Relaxed surfaces of SrSnSe2 (P4/mmm)

Miller indices refer to the conventional cell with roughly a = 4.4 Å, c = 6.2 Å. A slab's termination, or an adsorbate's site, needn't be the most stable one. Unless it was free, the lattice is the bulk crystal's, which may come from another functional.

A (001) slab (6 Se, 3 Sn and 3 Sr atoms), relaxed in r2SCAN+rVV10 with the first 4 atoms held:
12
Lattice="4.3298 0 0 0 4.3298 0 0 0 30.7066" pbc="T T F"
Se 0 0 13.823
Sn 2.165 2.165 13.823
Sr 0 0 16.884
Se 2.165 2.165 16.884
Se 0 0 7.724
Sn 2.165 2.165 7.864
Sr 0 0 10.715
Se 2.165 2.165 10.74
Se 0 0 19.975
Sn 2.165 2.165 19.995
Sr 0 0 22.951
Se 2.165 2.165 23.043

A (110) slab (10 Se, 5 Sn and 5 Sr atoms), relaxed in r2SCAN+rVV10 with the first 4 atoms held:
20
Lattice="6.1226 0 0 0 6.1233 0 0 0 27.6465" pbc="T T F"
Se 0 0 13.823
Sn 3.061 0 13.823
Sr 0 3.062 13.823
Se 3.061 3.062 13.823
Se 0 0 7.661
Sr 0 3.062 7.7
Se 3.061 3.062 7.847
Sn 3.061 0 7.91
Sr 0 0 10.719
Se 3.061 0 10.704
Se 0 3.062 10.734
Sn 3.061 3.062 10.691
Sr 0 0 16.927
Se 3.061 0 16.943
Se 0 3.062 16.912
Sn 3.061 3.062 16.955
Sn 3.061 0 19.737
Se 3.061 3.062 19.799
Sr 0 3.062 19.946
Se 0 0 19.986

A (001) slab (12 Se, 6 Sn and 6 Sr atoms), relaxed in r2SCAN+rVV10 with the first 12 atoms held:
24
Lattice="4.3298 0 0 0 8.6596 0 0 0 33.7679" pbc="T T F"
Se 0 0 13.823
Sn 2.165 2.165 13.823
Se 0 4.33 13.823
Sn 2.165 6.495 13.823
Sr 0 0 16.884
Se 2.165 2.165 16.884
Sr 0 4.33 16.884
Se 2.165 6.495 16.884
Se 0 0 19.945
Sn 2.165 2.165 19.945
Se 0 4.33 19.945
Sn 2.165 6.495 19.945
Se 0 8.193 7.668
Sn 2.165 6.53 7.847
Sr 0 0.005 10.688
Se 2.165 6.443 10.676
Sr 0 4.257 10.812
Se 2.165 2.159 10.911
Se 2.165 6.489 22.856
Sr 0 8.587 22.956
Se 2.165 2.113 23.092
Sr 0 4.335 23.08
Sn 2.165 2.2 25.921
Se 0 3.863 26.1

A (111) slab (12 Se, 6 Sn and 6 Sr atoms), relaxed in r2SCAN+rVV10 with the first 8 atoms held:
24
Lattice="6.1233 0 0 3.0616 6.8455 0 0 0 30.4609" pbc="T T F"
Sn 3.062 5.476 13.177
Se 6.123 5.476 13.177
Sr 3.062 1.368 14.546
Se 6.123 1.368 14.546
Se 3.062 4.106 15.915
Sn 6.123 4.106 15.915
Sr 3.062 6.844 17.284
Se 6.123 6.844 17.284
Se 3.062 1.326 7.804
Sn 6.123 1.503 7.874
Se 6.123 3.985 8.899
Sr 3.062 4.103 8.965
Sn 3.062 0.216 10.221
Se 6.123 0.087 10.256
Se 3.062 2.732 11.711
Sr 6.123 2.778 11.758
Sn 3.062 2.768 18.846
Se 6.123 2.67 18.958
Se 3.062 5.384 20.002
Sr 6.123 5.564 20.09
Se 3.062 1.539 21.389
Sn 6.123 1.699 21.509
Sr 3.062 4.175 22.686
Se 6.123 4.103 22.849

A (210) slab (28 Se, 14 Sn and 14 Sr atoms), relaxed in r2SCAN+rVV10 with the first 20 atoms held:
56
Lattice="9.6817 0 0 0 12.2453 0 0 0 28.9544" pbc="T T F"
Sr 5.809 0 12.541
Se 5.809 3.061 12.541
Sr 5.809 6.123 12.541
Se 5.809 9.184 12.541
Se 8.714 0 13.509
Sn 8.714 3.061 13.509
Se 8.714 6.123 13.509
Sn 8.714 9.184 13.509
Sr 1.936 0 14.477
Se 1.936 3.061 14.477
Sr 1.936 6.123 14.477
Se 1.936 9.184 14.477
Se 4.841 0 15.445
Sn 4.841 3.061 15.445
Se 4.841 6.123 15.445
Sn 4.841 9.184 15.445
Sr 7.745 0 16.414
Se 7.745 3.061 16.414
Sr 7.745 6.123 16.414
Se 7.745 9.184 16.414
Se 0.96 11.656 7.63
Sn 1.154 9.16 8.107
Sr 3.768 12.16 8.635
Sr 3.994 6.042 8.704
Se 3.846 9.078 8.691
Se 3.851 3.039 8.806
Se 6.751 5.828 9.606
Se 6.651 11.986 9.63
Sn 6.486 3.115 9.797
Sn 6.59 9.331 9.85
Sr 9.592 0.003 10.442
Sr 9.576 6.064 10.626
Se 0.01 9.151 10.713
Se 0 3.056 10.823
Sn 2.754 3.127 11.452
Se 2.845 5.949 11.466
Se 2.853 12.046 11.554
Sn 2.833 9.282 11.723
Sn 1.04 3.159 17.231
Se 1.02 5.923 17.4
Sn 1.118 9.25 17.503
Se 1.027 12.072 17.488
Se 3.873 9.179 18.131
Se 3.863 3.028 18.241
Sr 3.978 12.187 18.328
Sr 3.963 6.126 18.513
Sn 6.964 3.208 19.104
Sn 7.069 9.238 19.158
Se 6.904 5.863 19.324
Se 6.804 11.95 19.349
Se 0.022 9.162 20.149
Se 0.027 2.955 20.263
Sr 0.105 6.038 20.319
Sr 9.56 12.165 20.25
Sn 2.718 3.038 20.847
Se 2.913 5.533 21.324
